Relaxed structures from a DFT study of interstitial O in amorphous In-Ga oxide (In:Ga = 2:1)

They can include metastable forms and reference structures, such as a clean host or a free molecule. Learned potentials proposed many of the starting structures, and made any amorphous part.

A periodic cell (Ga24In48O109, charge -1, net moment 1 μB), relaxed in HSE06:
181
Lattice="13.2038 0 0 0 13.2038 0 0 0 13.2038" pbc="T T T"
In 2.156 1.567 0.034
In 3.847 5.207 0.119
O 0.28 5.799 0.063
O 10.987 3.068 0.223
In 7.239 5.494 0.174
O 8.96 0.675 0.432
In 5.352 2.297 0.611
O 3.05 10.303 0.685
Ga 4.889 10.706 0.699
O 8.503 3.969 0.832
In 12.537 10.192 0.845
O 3.129 3.2 0.901
O 5.642 4.334 0.91
Ga 12.401 1.964 1.031
In 10.24 7.579 0.996
In 10.496 12.617 1.004
Ga 2.081 11.829 1.138
Ga 2.926 8.558 1.283
O 11.148 5.732 1.373
O 12.067 8.311 1.441
O 6.425 0.619 1.49
O 0.853 1.28 1.841
O 7.696 9.386 1.816
In 13.179 6.634 1.886
O 6.674 6.546 1.991
O 2.966 13.153 2.029
In 10.055 4.043 2.191
O 0.747 11.114 2.207
O 3.653 5.317 2.256
O 1.44 8.176 2.347
O 11.189 10.954 2.277
O 11.601 0.583 2.456
O 5.187 11.113 2.483
O 8.904 12.272 2.525
O 4.7 2.123 2.709
O 11.973 3.15 2.697
Ga 3.27 3.403 2.741
In 8.068 0.872 2.751
Ga 5.54 5.333 2.815
Ga 7.64 7.816 2.826
O 3.998 8.444 2.778
In 9.269 10.314 2.872
In 4.893 13.15 2.923
O 9.524 8.007 3.003
O 9.413 2.279 3.399
O 1.712 2.587 3.449
O 0.963 5.68 3.428
Ga 2.064 0.741 3.547
O 9.127 5.338 3.534
In 2.865 6.772 3.621
In 12.451 12.132 3.568
O 6.634 4.147 3.711
Ga 11.105 1.67 3.889
In 1.151 9.518 3.938
In 5.096 9.73 4.08
In 0.134 3.871 4.198
O 6.431 0.639 4.275
O 4.774 6.263 4.274
O 6.886 8.312 4.447
O 3.867 3.708 4.509
O 3.541 0.172 4.61
In 10.361 6.617 4.639
In 5.648 2.596 4.695
O 0.827 13.139 4.661
O 12.059 7.881 4.833
O 12.756 10.45 4.782
Ga 8.015 4.624 4.919
O 2.817 10.353 4.929
O 9.742 10.408 4.9
O 11.244 13.185 5.001
O 11.992 5.24 5.22
O 1.858 7.849 5.206
O 6.557 10.978 5.156
O 12.074 2.475 5.324
Ga 11.301 9.427 5.489
Ga 5.624 6.97 5.682
Ga 6.836 12.701 5.714
O 7.468 3.078 5.942
In 0.249 6.61 5.922
O 4.788 8.606 5.91
In 7.928 9.488 5.916
O 8.458 0.352 5.973
O 1.308 4.538 6.028
O 9.459 5.168 6.039
O 7.074 5.912 6.12
O 9.632 8.043 6.148
In 2.561 12.198 6.109
In 12.755 0.674 6.394
In 3.362 4.226 6.364
Ga 3.07 9.044 6.425
In 10.001 12.177 6.357
In 11.017 3.974 6.749
O 4.937 2.818 6.846
O 4.619 5.797 6.979
Ga 8.314 1.873 7.168
O 11.258 10.234 7.16
O 8.512 11.045 7.298
O 5.99 13.098 7.33
O 0.782 12.334 7.392
O 3.115 0.515 7.488
O 10.081 2.305 7.518
O 3.211 10.617 7.481
O 0.659 1.892 7.645
In 8.796 6.625 7.551
Ga 0.913 3.685 7.72
In 6.275 4.457 7.66
Ga 4.745 1.195 7.762
O 2.6 7.927 7.824
O 7.656 8.495 7.845
O 11.337 12.963 7.846
O 13.108 7.148 7.889
O 12.538 4.385 8.111
O 2.57 4.211 8.402
O 10.125 5.139 8.477
In 9.709 9.536 8.464
In 12.574 11.253 8.546
O 7.472 3.051 8.6
O 8.332 0.591 8.717
In 3.758 6.427 8.77
In 7.25 11.953 8.843
O 7.421 5.794 8.932
In 1.595 0.459 8.951
Ga 1.138 8.019 9.025
O 5.738 10.438 9.134
Ga 3.905 10.644 9.159
In 10.376 1.148 9.266
In 11.828 5.999 9.312
O 10.053 7.651 9.315
Ga 6.803 8.906 9.454
O 0.628 9.749 9.504
O 4.893 1.697 9.569
O 4.99 4.805 9.561
O 5.327 7.619 9.754
In 8.855 4.429 9.913
O 11.14 10.34 9.875
O 8.318 10.388 9.861
O 3.14 12.269 9.939
In 7.112 1.728 10.168
In 3.565 3.294 10.197
O 2.442 7.115 10.235
O 1.819 2.067 10.325
O 0.214 12.404 10.298
O 12.147 1.633 10.374
Ga 6.225 5.979 10.496
O 13.029 7.258 10.508
O 9.216 2.514 10.651
O 3.324 9.799 10.704
O 6.575 12.92 10.663
O 10.342 12.949 10.831
O 12.943 4.56 10.853
O 7.635 8.046 10.949
Ga 0.214 2.777 10.982
Ga 9.423 7.382 11.119
In 12.273 9.083 11.077
O 10.306 5.691 11.24
In 1.676 11.061 11.194
In 4.53 13.198 11.159
In 9.715 11.029 11.323
Ga 12.087 0.033 11.407
O 7.45 4.872 11.391
In 1.287 5.995 11.53
O 2.836 4.603 11.626
In 4.174 8.102 11.585
O 10.476 8.564 12.114
O 4.027 1.672 12.223
O 5.353 6.356 12.165
O 6.909 1.882 12.274
O 0.51 9.798 12.392
In 11.716 4.86 12.635
In 9.011 2.505 12.705
O 8.172 11.035 12.724
O 1.897 12.63 12.709
O 0.422 2.623 12.809
O 11.218 11.2 12.764
In 7.465 9.063 12.91
O 5.175 12.186 12.898
In 7.192 12.898 12.873
O 5.421 9.218 12.973
O 12.114 0.411 13.18
O 8.515 7.197 13.178
O 2.946 7.298 13.153

A periodic cell (Ga24In48O109, charge -2), relaxed in r2SCAN:
181
Lattice="13.2038 0 0 0 13.2038 0 0 0 13.2038" pbc="T T T"
In 2.145 1.535 0.141
In 3.826 5.21 0.147
O 0.325 5.744 0.146
In 7.229 5.473 0.182
O 10.987 3.022 0.298
O 8.93 0.674 0.456
In 5.323 2.299 0.635
O 3.019 10.339 0.657
Ga 4.862 10.712 0.705
In 12.58 10.189 0.839
O 8.486 3.948 0.863
O 5.627 4.339 0.933
O 3.117 3.204 0.969
In 10.232 7.573 0.985
In 10.461 12.574 0.959
Ga 12.459 1.835 1.098
Ga 2.063 11.91 1.103
Ga 2.883 8.59 1.243
O 11.154 5.727 1.398
O 12.064 8.306 1.404
O 6.405 0.623 1.491
O 0.838 1.013 1.792
O 7.695 9.356 1.792
O 3.075 0.022 1.87
In 13.164 6.637 1.944
O 6.674 6.552 1.976
In 10.072 4.023 2.203
O 11.198 10.955 2.246
O 0.78 11.126 2.206
O 3.642 5.36 2.269
O 1.416 8.198 2.329
O 11.496 0.602 2.441
O 5.216 11.115 2.474
O 8.87 12.247 2.512
In 8.076 0.881 2.731
O 3.971 8.495 2.734
O 4.718 2.167 2.758
O 12 3.134 2.756
Ga 3.276 3.44 2.821
Ga 5.543 5.343 2.837
Ga 7.647 7.8 2.832
In 9.27 10.296 2.862
In 4.879 13.159 2.935
O 9.54 8.021 3.006
Ga 1.939 0.843 3.39
O 9.383 2.312 3.455
O 9.136 5.375 3.513
O 0.959 5.751 3.537
In 12.462 12.185 3.515
In 2.887 6.822 3.624
O 1.806 2.692 3.687
O 6.689 4.161 3.68
Ga 11.085 1.692 3.914
In 1.19 9.579 3.906
In 5.09 9.738 4.076
In 0.161 3.87 4.246
O 4.84 6.406 4.224
O 6.436 0.636 4.279
O 6.907 8.332 4.44
O 3.448 0.207 4.499
O 4.028 3.911 4.505
In 10.386 6.625 4.642
O 0.802 13.187 4.635
In 5.687 2.614 4.691
O 12.091 7.904 4.791
O 12.778 10.499 4.762
Ga 8.036 4.635 4.903
O 2.885 10.385 4.882
O 9.761 10.412 4.891
O 11.231 13.199 4.984
O 1.884 7.92 5.216
O 6.567 10.984 5.151
O 12 5.255 5.256
O 12.05 2.49 5.371
Ga 11.342 9.453 5.454
Ga 5.625 6.978 5.723
Ga 6.844 12.701 5.709
In 0.285 6.632 5.909
O 4.811 8.628 5.946
In 7.936 9.487 5.907
O 8.464 0.359 5.972
O 7.468 3.096 5.959
O 9.467 5.155 6.028
In 2.532 12.244 6.021
O 1.303 4.569 6.096
O 7.087 5.921 6.119
O 9.659 8.044 6.166
In 10.011 12.175 6.349
In 12.76 0.684 6.383
In 3.344 4.172 6.364
Ga 3.075 9.052 6.428
O 4.932 2.789 6.841
In 11.032 3.968 6.768
O 4.617 5.778 6.968
O 11.279 10.228 7.137
Ga 8.309 1.868 7.176
O 8.526 11.034 7.303
O 5.987 13.074 7.328
O 3.107 0.524 7.441
O 0.781 12.333 7.36
O 10.073 2.299 7.529
In 8.795 6.606 7.545
O 3.165 10.634 7.453
O 0.674 1.903 7.643
In 6.271 4.443 7.656
Ga 4.741 1.169 7.761
Ga 0.922 3.697 7.788
O 2.606 7.912 7.825
O 7.643 8.473 7.828
O 11.341 12.962 7.846
O 13.103 7.136 7.9
O 12.528 4.347 8.186
O 2.592 4.223 8.445
In 9.713 9.5 8.437
O 10.12 5.121 8.475
In 12.582 11.242 8.525
O 7.471 3.037 8.608
O 8.323 0.574 8.718
In 3.722 6.359 8.773
In 7.242 11.933 8.846
In 1.597 0.45 8.934
O 7.419 5.782 8.937
Ga 1.141 8.008 9.028
O 5.725 10.416 9.088
Ga 3.894 10.645 9.117
In 10.376 1.135 9.271
O 10.043 7.62 9.33
In 11.818 5.978 9.36
Ga 6.784 8.881 9.436
O 0.632 9.739 9.503
O 4.89 1.66 9.569
O 5.003 4.771 9.583
O 5.309 7.594 9.728
O 11.13 10.322 9.841
In 8.855 4.407 9.917
O 8.289 10.333 9.858
O 3.133 12.27 9.893
In 7.1 1.709 10.178
O 2.434 7.115 10.244
O 1.811 2.059 10.314
In 3.583 3.257 10.274
O 0.198 12.377 10.273
O 12.148 1.611 10.387
Ga 6.23 5.978 10.5
O 13.019 7.256 10.543
O 9.223 2.488 10.657
O 3.338 9.798 10.672
O 6.558 12.893 10.671
O 10.308 12.914 10.822
O 12.961 4.545 10.896
O 7.597 7.992 10.937
Ga 0.222 2.747 11.02
Ga 9.401 7.341 11.134
In 12.257 9.094 11.091
In 1.68 11.036 11.175
In 4.483 13.198 11.173
O 10.33 5.663 11.26
In 9.702 10.974 11.31
O 7.446 4.845 11.397
Ga 12.069 13.186 11.391
O 2.824 4.611 11.649
In 1.285 6.028 11.588
In 4.167 8.094 11.562
O 10.423 8.588 12.095
O 3.995 1.726 12.202
O 5.351 6.355 12.172
O 6.895 1.885 12.281
O 0.554 9.734 12.394
O 1.913 12.617 12.621
In 9.022 2.502 12.717
In 11.763 4.788 12.691
O 8.186 11.027 12.748
O 11.275 11.157 12.695
O 0.408 2.606 12.853
In 7.445 9.042 12.898
O 5.156 12.187 12.893
In 7.173 12.892 12.872
O 5.397 9.224 12.963
O 12.038 0.385 13.147
O 8.521 7.161 13.143
O 2.907 7.306 13.128

A periodic cell (Ga24In48O109, charge -2), relaxed in HSE06:
181
Lattice="13.2038 0 0 0 13.2038 0 0 0 13.2038" pbc="T T T"
In 3.844 5.206 0.142
O 0.3 5.768 0.094
In 2.167 1.522 0.16
In 7.246 5.477 0.183
O 11.018 3.001 0.271
O 8.929 0.654 0.436
In 5.327 2.301 0.637
O 3.022 10.331 0.68
Ga 4.858 10.721 0.711
O 8.537 3.971 0.822
O 5.644 4.336 0.914
In 12.531 10.177 0.858
O 3.128 3.206 0.97
In 10.245 7.552 0.982
In 10.453 12.572 0.99
Ga 12.47 1.798 1.065
Ga 2.046 11.894 1.108
Ga 2.906 8.585 1.262
O 11.161 5.71 1.369
O 6.402 0.624 1.495
O 12.061 8.298 1.464
O 0.847 1.017 1.782
O 7.722 9.375 1.794
O 3.062 0.003 1.88
In 13.182 6.627 1.905
O 6.691 6.544 1.988
In 10.088 4.011 2.194
O 0.763 11.107 2.201
O 3.662 5.355 2.264
O 1.435 8.183 2.337
O 11.206 10.953 2.306
O 11.524 0.583 2.435
O 5.205 11.121 2.487
O 8.87 12.233 2.514
In 8.062 0.85 2.736
O 4.724 2.163 2.757
O 11.989 3.123 2.757
Ga 3.278 3.432 2.819
Ga 5.546 5.351 2.841
Ga 7.647 7.82 2.821
O 3.977 8.489 2.76
In 9.291 10.288 2.876
In 4.862 13.164 2.939
O 9.534 7.998 3
Ga 1.927 0.838 3.393
O 9.386 2.27 3.406
O 9.18 5.326 3.54
O 0.958 5.725 3.483
In 12.465 12.165 3.538
In 2.877 6.809 3.618
O 1.798 2.69 3.671
O 6.686 4.175 3.694
Ga 11.091 1.683 3.894
In 1.18 9.555 3.91
In 5.104 9.736 4.078
In 0.153 3.868 4.23
O 4.819 6.384 4.234
O 6.423 0.635 4.286
O 6.906 8.349 4.432
O 3.425 0.18 4.494
O 4.022 3.882 4.511
O 0.786 13.188 4.635
In 5.695 2.623 4.688
In 10.379 6.623 4.656
O 12.067 7.894 4.843
O 12.785 10.476 4.775
Ga 8.04 4.64 4.916
O 2.845 10.371 4.907
O 9.759 10.405 4.905
O 11.228 13.191 4.985
O 1.874 7.888 5.209
O 6.56 10.983 5.173
O 12.006 5.25 5.252
O 12.037 2.485 5.362
Ga 11.339 9.457 5.479
Ga 5.619 6.977 5.713
Ga 6.836 12.704 5.719
In 0.274 6.624 5.915
O 4.804 8.625 5.929
In 7.937 9.49 5.918
O 8.453 0.362 5.987
O 7.472 3.098 5.957
In 2.527 12.235 6.029
O 1.315 4.57 6.073
O 9.466 5.171 6.051
O 7.079 5.924 6.121
O 9.628 8.038 6.162
In 12.754 0.684 6.375
In 3.355 4.194 6.36
Ga 3.075 9.06 6.424
In 10 12.185 6.351
O 4.936 2.804 6.842
In 11.027 3.973 6.763
O 4.619 5.789 6.974
Ga 8.302 1.876 7.184
O 11.271 10.226 7.163
O 8.524 11.046 7.3
O 5.993 13.097 7.337
O 3.122 0.51 7.441
O 0.775 12.335 7.363
O 10.061 2.32 7.54
O 3.187 10.637 7.459
O 0.681 1.897 7.617
In 8.798 6.62 7.56
In 6.273 4.454 7.658
Ga 4.741 1.188 7.767
Ga 0.922 3.691 7.751
O 2.61 7.931 7.826
O 7.652 8.492 7.845
O 11.335 12.969 7.836
O 13.118 7.124 7.896
O 12.533 4.35 8.159
O 2.585 4.222 8.417
O 10.125 5.132 8.487
In 9.71 9.521 8.459
In 12.574 11.253 8.537
O 7.455 3.041 8.612
O 8.323 0.586 8.731
In 3.745 6.405 8.767
In 7.237 11.95 8.845
In 1.61 0.452 8.913
O 7.42 5.783 8.931
Ga 1.141 8.009 9.025
O 5.73 10.43 9.115
Ga 3.897 10.65 9.131
In 10.369 1.149 9.262
In 11.831 5.973 9.34
O 10.044 7.637 9.328
Ga 6.797 8.901 9.45
O 0.618 9.738 9.5
O 4.876 1.693 9.572
O 4.992 4.799 9.569
O 5.323 7.611 9.749
O 8.307 10.379 9.848
In 8.856 4.415 9.92
O 11.131 10.331 9.876
O 3.139 12.272 9.905
In 7.094 1.722 10.183
In 3.567 3.288 10.227
O 2.44 7.105 10.235
O 1.822 2.072 10.27
O 0.21 12.401 10.26
O 12.148 1.651 10.362
Ga 6.22 5.98 10.5
O 13.034 7.244 10.516
O 9.213 2.5 10.661
O 3.32 9.794 10.677
O 6.537 12.921 10.657
O 10.355 12.93 10.805
O 12.968 4.539 10.889
O 7.63 8.041 10.947
Ga 0.248 2.753 11.002
Ga 9.414 7.339 11.133
In 12.253 9.064 11.076
In 4.479 0.001 11.179
O 10.321 5.646 11.247
In 1.669 11.045 11.175
In 9.689 11.032 11.309
Ga 12.1 0.051 11.36
O 7.453 4.884 11.391
O 2.838 4.603 11.649
In 1.292 6.001 11.555
In 4.17 8.104 11.578
O 10.5 8.482 12.119
O 4.002 1.698 12.235
O 5.343 6.359 12.167
O 6.904 1.887 12.282
O 0.478 9.805 12.383
O 1.918 12.599 12.628
In 9.036 2.483 12.719
In 11.745 4.79 12.666
O 8.123 11.036 12.686
O 0.433 2.549 12.821
O 11.1 11.077 12.825
In 7.444 9.057 12.905
O 5.159 12.179 12.883
In 7.156 12.901 12.868
O 5.399 9.225 12.982
O 12.05 0.326 13.133
O 2.928 7.31 13.141
O 8.511 7.183 13.164
